Relaxed surfaces of Co2TaSn (Fm-3m)

Miller indices refer to the conventional cell with roughly a = 6.1 Å. A slab's termination, or an adsorbate's site, needn't be the most stable one. Unless it was free, the lattice is the bulk crystal's, which may come from another functional.

A (110) slab (20 Co, 10 Sn and 10 Ta atoms), relaxed in PBEsol with the first 8 atoms held:
40
Lattice="7.4446 0 0 2.4815 7.0252 0 0 0 23.4963" pbc="T T F"
Ta 0 0 11.748
Co 4.963 0.825 11.748
Sn 2.482 1.756 11.748
Co 7.445 2.688 11.748
Ta 4.963 3.513 11.748
Co 2.482 4.337 11.748
Sn 7.445 5.269 11.748
Co 4.963 6.201 11.748
Sn 2.482 1.756 7.207
Sn 7.445 5.269 7.207
Ta 0 0 7.534
Ta 4.963 3.513 7.534
Co 4.994 0.902 7.635
Co 7.413 2.611 7.635
Co 2.513 4.414 7.635
Co 4.932 6.123 7.635
Ta 3.722 0 9.529
Co 1.232 0.857 9.538
Co 3.731 2.656 9.538
Ta 1.241 3.513 9.529
Co 6.195 4.369 9.538
Co 8.695 6.168 9.538
Sn 6.204 1.756 9.68
Sn 3.722 5.269 9.68
Sn 6.204 1.756 13.816
Sn 3.722 5.269 13.816
Ta 3.722 0 13.967
Co 1.232 0.857 13.958
Co 3.731 2.656 13.958
Ta 1.241 3.513 13.967
Co 6.195 4.369 13.958
Co 8.695 6.168 13.958
Co 4.994 0.902 15.862
Co 7.413 2.611 15.862
Co 2.513 4.414 15.862
Co 4.932 6.123 15.862
Ta 0 0 15.963
Ta 4.963 3.513 15.963
Sn 2.482 1.756 16.29
Sn 7.445 5.269 16.29

A (331) slab (32 Co, 16 Sn and 16 Ta atoms, net moment 6.5 μB), relaxed in PBEsol with the first 22 atoms held:
64
Lattice="8.5963 0 0 2.1491 9.3723 0 0 0 26.0604" pbc="T T F"
Co 2.149 5.469 11.322
Co 6.447 5.469 11.322
Sn 4.298 3.949 11.635
Sn 8.596 3.949 11.635
Co 2.149 2.43 11.949
Co 6.447 2.43 11.949
Ta 4.298 0.99 12.333
Ta 8.596 0.99 12.333
Co 4.298 8.923 12.717
Co 8.596 8.923 12.717
Sn 2.149 7.404 13.03
Sn 6.447 7.404 13.03
Co 4.298 5.884 13.344
Co 8.596 5.884 13.344
Ta 2.149 4.445 13.728
Ta 6.447 4.445 13.728
Co 4.298 3.005 14.112
Co 8.596 3.005 14.112
Sn 2.149 1.486 14.425
Sn 6.447 1.486 14.425
Co 2.149 9.338 14.739
Co 6.447 9.338 14.739
Sn 8.598 2.85 7.48
Co 2.096 1.388 8.103
Co 6.498 1.396 8.099
Ta 8.59 0.008 8.285
Ta 4.3 0.077 8.299
Sn 2.144 6.386 8.623
Sn 6.45 6.377 8.601
Co 4.313 7.932 8.695
Co 8.577 7.941 8.705
Co 8.599 4.933 9.288
Co 4.295 4.973 9.331
Ta 2.168 3.472 9.453
Ta 6.431 3.473 9.452
Co 4.299 2.139 9.637
Co 8.603 1.939 10.007
Sn 2.198 0.482 10.345
Sn 6.399 0.489 10.345
Co 6.448 8.279 10.558
Co 2.146 8.377 10.562
Ta 4.294 6.881 10.883
Ta 8.598 6.882 10.886
Ta 4.301 7.926 15.178
Ta 8.595 7.926 15.188
Co 6.454 6.431 15.501
Co 2.145 6.555 15.52
Sn 4.243 4.961 15.714
Sn 8.65 4.955 15.721
Co 6.438 3.517 16.059
Co 2.151 3.311 16.421
Ta 4.276 1.974 16.614
Ta 8.619 1.972 16.619
Co 2.154 0.469 16.727
Co 6.445 0.52 16.779
Co 4.284 6.88 17.37
Co 8.616 6.878 17.372
Sn 6.45 8.433 17.449
Sn 2.15 8.447 17.475
Ta 2.151 5.373 17.77
Ta 6.451 5.438 17.788
Co 4.352 4.058 17.961
Co 8.549 4.051 17.967
Sn 6.447 2.598 18.585

A (531) slab (20 Co, 10 Sn and 10 Ta atoms, net moment 2.3 μB), relaxed in PBEsol with the first 16 atoms held:
40
Lattice="7.4446 0 0 -1.2408 7.3466 0 0 0 24.9028" pbc="T T F"
Sn 6.204 2.308 10.533
Co 3.722 3.199 10.805
Ta 1.241 3.988 11.046
Co 6.204 4.776 11.288
Sn 3.722 5.667 11.56
Co 1.241 6.558 11.833
Ta 0 0 12.074
Co 4.963 0.789 12.315
Sn 2.482 1.679 12.588
Co 0 2.57 12.86
Ta 4.963 3.359 13.101
Co 2.482 4.148 13.343
Sn 0 5.038 13.615
Co 4.963 5.929 13.888
Ta 2.482 6.718 14.129
Co 1.241 0.16 14.37
Sn 3.817 6.94 7.482
Co 2.632 0.57 8.011
Ta 0.049 1.249 8.094
Sn 2.487 3.064 8.259
Co 4.992 2.118 8.38
Co -0.022 3.59 8.872
Ta 4.984 4.59 8.957
Sn 0.046 6.156 9.23
Co 2.554 5.439 9.333
Co 5.134 7.141 9.828
Ta 3.726 0.654 10.024
Co 1.204 1.432 10.237
Sn 6.25 1.122 14.522
Co 3.761 1.892 14.893
Ta 1.253 2.739 15.211
Co 6.244 3.612 15.519
Co 1.19 5.25 15.784
Sn 3.751 4.541 15.918
Ta 6.226 6.168 16.105
Co 3.772 7.118 16.194
Co -0.038 1.259 16.731
Sn 2.475 0.241 16.938
Ta 4.984 2.069 16.997
Co 2.545 2.723 17.145

A (211) slab (36 Co, 18 Sn and 18 Ta atoms), relaxed in PBEsol:
72
Lattice="4.2981 0 0 0 21.0756 0 0 0 24.8261" pbc="T T F"
Sn 0 8.827 7.393
Sn 0 19.365 7.393
Co 0 0.885 7.743
Ta 0 3.371 7.663
Co 0 6.25 7.728
Co 0 11.423 7.743
Ta 0 13.909 7.663
Co 0 16.788 7.728
Sn 2.149 5.244 8.433
Sn 2.149 15.782 8.433
Co 2.149 2.567 8.607
Ta 2.149 10.501 8.637
Co 2.149 13.105 8.607
Ta 2.149 21.039 8.637
Co 2.149 7.955 8.808
Co 2.149 18.493 8.808
Co 0 4.258 9.917
Ta 0 6.971 9.894
Co 0 14.796 9.917
Ta 0 17.509 9.894
Sn 0 1.671 10.049
Co 0 9.549 10.018
Sn 0 12.209 10.049
Co 0 20.087 10.018
Ta 2.149 3.534 11.116
Co 2.149 6.052 11.1
Ta 2.149 14.072 11.116
Co 2.149 16.59 11.1
Co 2.149 0.728 11.151
Sn 2.149 8.698 11.241
Co 2.149 11.265 11.151
Sn 2.149 19.236 11.241
Ta 0 0 12.413
Co 0 2.695 12.395
Sn 0 5.269 12.413
Co 0 7.843 12.431
Ta 0 10.538 12.413
Co 0 13.233 12.395
Sn 0 15.807 12.413
Co 0 18.381 12.431
Sn 2.149 1.84 13.585
Sn 2.149 12.378 13.585
Co 2.149 4.486 13.726
Ta 2.149 7.004 13.71
Co 2.149 9.81 13.675
Co 2.149 15.023 13.726
Ta 2.149 17.541 13.71
Co 2.149 20.348 13.675
Co 0 0.989 14.808
Sn 0 8.867 14.777
Co 0 11.527 14.808
Sn 0 19.405 14.777
Ta 0 3.566 14.932
Co 0 6.28 14.909
Ta 0 14.104 14.932
Co 0 16.817 14.909
Co 2.149 2.583 16.018
Co 2.149 13.12 16.018
Ta 2.149 0.037 16.189
Co 2.149 7.971 16.219
Ta 2.149 10.575 16.189
Co 2.149 18.508 16.219
Sn 2.149 5.294 16.393
Sn 2.149 15.831 16.393
Co 0 4.288 17.098
Co 0 9.652 17.083
Co 0 14.825 17.098
Co 0 20.19 17.083
Ta 0 7.166 17.163
Ta 0 17.704 17.163
Sn 0 1.711 17.433
Sn 0 12.248 17.433

A (531) slab (20 Co, 10 Sn and 10 Ta atoms, net moment 3 μB), relaxed in PBEsol with the first 16 atoms held:
40
Lattice="7.4446 0 0 -1.2408 7.3466 0 0 0 24.9341" pbc="T T F"
Ta 1.241 2.73 10.533
Co 6.204 3.519 10.774
Sn 3.722 4.41 11.046
Co 1.241 5.301 11.319
Ta 6.204 6.089 11.56
Co 3.722 6.878 11.801
Sn 2.482 0.422 12.074
Co 0 1.313 12.346
Ta 4.963 2.102 12.588
Co 2.482 2.89 12.829
Sn 0 3.781 13.101
Co 4.963 4.672 13.374
Ta 2.482 5.461 13.615
Co 0 6.249 13.856
Sn 4.963 7.14 14.129
Co 3.722 0.684 14.401
Ta 7.315 0.034 7.694
Sn 2.521 1.697 7.808
Co 5.059 0.902 7.995
Co -0.034 2.347 8.461
Ta 4.943 3.333 8.562
Sn -0.011 4.997 8.771
Co 2.486 4.144 8.923
Co 4.764 5.858 9.04
Ta 2.431 6.695 9.405
Co 1.206 0.213 9.753
Sn 6.166 0.983 10.168
Co 3.71 1.925 10.283
Ta 1.229 1.436 14.668
Co 6.13 2.298 14.866
Sn 3.625 3.242 15.207
Co 1.149 4.007 15.318
Ta 6.195 4.839 15.746
Co 3.773 5.783 15.815
Co -1.237 7.337 16.276
Sn 1.264 6.387 16.393
Ta 4.938 0.863 16.599
Co 2.412 1.55 16.683
Co 5.093 3.216 17.196
Sn 0.044 2.47 17.283

A (210) slab (32 Co, 16 Sn and 16 Ta atoms), relaxed in PBEsol with the first 20 atoms held:
64
Lattice="7.4506 0 0 2.4795 11.0982 0 0 0 25.8018" pbc="T T F"
Co 7.5 1.654 11.528
Co 5.014 7.203 11.528
Co 6.156 4.451 11.555
Co 3.67 10 11.555
Ta 4.965 2.22 12.221
Sn 3.722 4.994 12.221
Ta 2.48 7.769 12.221
Sn 8.687 10.544 12.221
Co 2.431 2.786 12.915
Co 1.289 5.538 12.887
Co 7.396 8.335 12.915
Co 6.254 11.087 12.887
Ta 1.24 0.555 13.581
Sn 7.448 3.33 13.581
Ta 6.205 6.104 13.581
Sn 4.962 8.879 13.581
Co 5.014 3.874 14.246
Co 2.528 9.423 14.246
Co 6.156 1.122 14.274
Co 3.67 6.671 14.274
Co 5.956 0.786 7.825
Co 9.562 9.476 7.836
Sn 7.048 9.783 7.822
Sn 2.459 4.435 8.066
Ta 3.705 1.596 8.297
Ta 8.657 7.241 8.308
Co 1.353 2.187 9.028
Co 4.91 10.703 8.989
Co 7.501 5.104 9.075
Co 6.329 7.639 9.068
Sn 6.26 2.859 9.218
Sn 3.819 8.288 9.255
Ta 7.418 0.011 9.533
Ta 4.976 5.532 9.505
Co 4.876 0.545 10.215
Co 3.801 3.262 10.183
Co 2.484 6.177 10.198
Co 8.621 8.848 10.204
Ta 1.238 3.871 10.845
Ta 6.172 9.437 10.814
Sn 2.487 1.113 10.983
Sn 7.48 6.645 11.009
Sn 3.718 1.662 14.819
Sn 8.655 7.228 14.793
Ta 2.512 4.436 14.988
Ta 7.447 10.002 14.957
Co 1.328 2.231 15.586
Co 7.515 5.025 15.598
Co 6.201 7.696 15.603
Co 4.883 10.611 15.619
Ta 6.238 2.764 16.269
Ta 3.708 8.341 16.297
Sn 4.866 5.585 16.546
Sn 9.875 11.014 16.584
Co 2.356 6.235 16.734
Co 8.634 8.77 16.727
Co 4.852 0.588 16.774
Co 3.774 3.17 16.813
Ta 2.5 1.18 17.504
Ta 7.478 6.632 17.494
Sn 6.225 9.439 17.735
Co 7.699 1.989 17.977
Sn 1.637 4.091 17.98
Co 6.573 4.398 17.966

A (331) slab (16 Co, 8 Sn and 8 Ta atoms, net moment 1.8 μB), relaxed in PBEsol with the first 12 atoms held:
32
Lattice="4.2981 0 0 2.1491 9.3723 0 0 0 25.7471" pbc="T T F"
Ta 4.298 6.908 10.938
Co 2.149 5.469 11.322
Sn 4.298 3.949 11.635
Co 2.149 2.43 11.949
Ta 4.298 0.99 12.333
Co 4.298 8.923 12.717
Sn 2.149 7.404 13.03
Co 4.298 5.884 13.344
Ta 2.149 4.445 13.728
Co 4.298 3.005 14.112
Sn 2.149 1.486 14.425
Co 2.149 9.338 14.739
Sn 4.298 2.857 7.494
Co 2.149 1.473 8.114
Ta 2.149 9.357 8.275
Sn 2.149 6.403 8.621
Co 4.298 7.962 8.693
Co 4.298 4.945 9.278
Ta 2.149 3.512 9.476
Co 4.298 1.933 9.971
Sn 2.149 0.47 10.346
Co 2.149 8.328 10.545
Ta 4.298 7.927 15.171
Co 2.149 6.493 15.502
Sn 4.298 4.93 15.71
Co 2.149 3.248 16.457
Ta 4.298 1.959 16.581
Co 2.149 0.436 16.718
Co 4.298 6.875 17.349
Sn 2.149 8.445 17.466
Ta 2.149 5.376 17.699
Co 4.298 4.057 17.962

A (210) slab (32 Co, 16 Sn and 16 Ta atoms), relaxed in PBEsol with the first 24 atoms held:
64
Lattice="7.4506 0 0 2.4795 11.0982 0 0 0 25.1083" pbc="T T F"
Ta 4.965 2.22 10.862
Sn 3.722 4.994 10.862
Ta 2.48 7.769 10.862
Sn 8.687 10.544 10.862
Co 1.289 5.538 11.528
Co 6.254 11.087 11.528
Co 2.431 2.786 11.555
Co 7.396 8.335 11.555
Ta 1.24 0.555 12.221
Sn 7.448 3.33 12.221
Ta 6.205 6.104 12.221
Sn 4.962 8.879 12.221
Co 6.156 1.122 12.915
Co 5.014 3.874 12.887
Co 3.67 6.671 12.915
Co 2.528 9.423 12.887
Sn 3.722 1.665 13.581
Ta 2.48 4.44 13.581
Sn 8.687 7.214 13.581
Ta 7.445 9.989 13.581
Co 1.289 2.209 14.246
Co 6.254 7.758 14.246
Co 7.396 5.006 14.274
Co 4.91 10.555 14.274
Co 0.974 2.214 7.748
Co 5.939 7.763 7.748
Co 7.264 4.805 7.755
Co 4.778 10.354 7.755
Sn 5.933 2.656 7.864
Sn 3.447 8.205 7.864
Ta 7.439 -0.001 8.233
Ta 4.954 5.549 8.233
Co 5.028 0.498 8.959
Co 3.711 3.413 8.96
Co 2.542 6.047 8.959
Co 8.676 8.962 8.96
Sn 2.551 1.143 9.413
Sn 7.516 6.692 9.413
Ta 1.225 3.879 9.466
Ta 6.19 9.429 9.466
Co 7.428 1.642 10.177
Co 6.17 4.445 10.183
Co 4.942 7.191 10.177
Co 3.684 9.994 10.183
Sn 4.935 5.545 14.778
Sn 9.9 11.094 14.778
Ta 6.199 2.772 14.959
Ta 3.714 8.321 14.959
Co 4.996 0.459 15.616
Co 3.633 3.405 15.627
Co 2.51 6.008 15.616
Co 8.598 8.954 15.627
Ta 2.469 1.105 16.288
Ta 7.434 6.654 16.288
Sn 1.133 3.846 16.578
Sn 6.098 9.395 16.578
Co 7.412 1.478 16.735
Co 6.023 4.527 16.735
Co 4.927 7.027 16.735
Co 3.538 10.076 16.735
Ta 3.732 5.001 17.496
Ta 8.697 10.551 17.496
Sn 4.993 2.231 17.723
Sn 2.507 7.78 17.723

A (311) slab (24 Co, 12 Sn and 12 Ta atoms, net moment 14.5 μB), relaxed in PBEsol with the first 18 atoms held:
48
Lattice="7.4506 0 0 -2.4795 8.2309 0 0 0 25.8967" pbc="T T F"
Ta 0 2.244 11.116
Ta -1.24 6.36 11.116
Co 4.916 1.481 11.583
Co 3.676 5.596 11.583
Sn 2.483 0.748 12.032
Sn 1.243 4.863 12.032
Co 0.049 0.015 12.481
Co -1.191 4.13 12.481
Ta 3.725 3.367 12.948
Ta 2.486 7.482 12.948
Co 1.191 2.603 13.416
Co -0.049 6.719 13.416
Sn 6.208 1.87 13.865
Sn 4.968 5.986 13.865
Co 3.774 1.137 14.314
Co 2.534 5.252 14.314
Ta 1.24 0.373 14.781
Ta 0 4.489 14.781
Ta 4.859 8.188 7.677
Sn 1.119 2.665 8.229
Co 3.584 3.297 8.193
Sn 0.037 6.689 8.205
Co 2.584 7.518 8.193
Co 6.209 1.677 8.959
Co 4.934 6.168 8.952
Ta 3.673 1.111 9.219
Ta 2.482 5.228 9.211
Co 1.171 0.346 9.748
Co 0.082 4.535 9.847
Sn 5.044 3.766 10.118
Sn 3.668 7.832 10.363
Co 2.476 2.989 10.683
Co 1.156 7.084 10.696
Co 4.975 3.744 15.214
Co 3.815 7.88 15.201
Sn 1.303 7.132 15.533
Sn 2.406 2.968 15.779
Co -0.082 2.198 16.05
Co -1.171 6.387 16.148
Ta 4.968 1.505 16.685
Ta 3.777 5.623 16.677
Co 2.517 0.566 16.945
Co 1.241 5.056 16.937
Sn 7.413 0.044 17.692
Co 3.866 3.437 17.704
Sn -1.119 4.069 17.668
Co 2.387 7.446 17.703
Ta 0.112 6.777 18.219
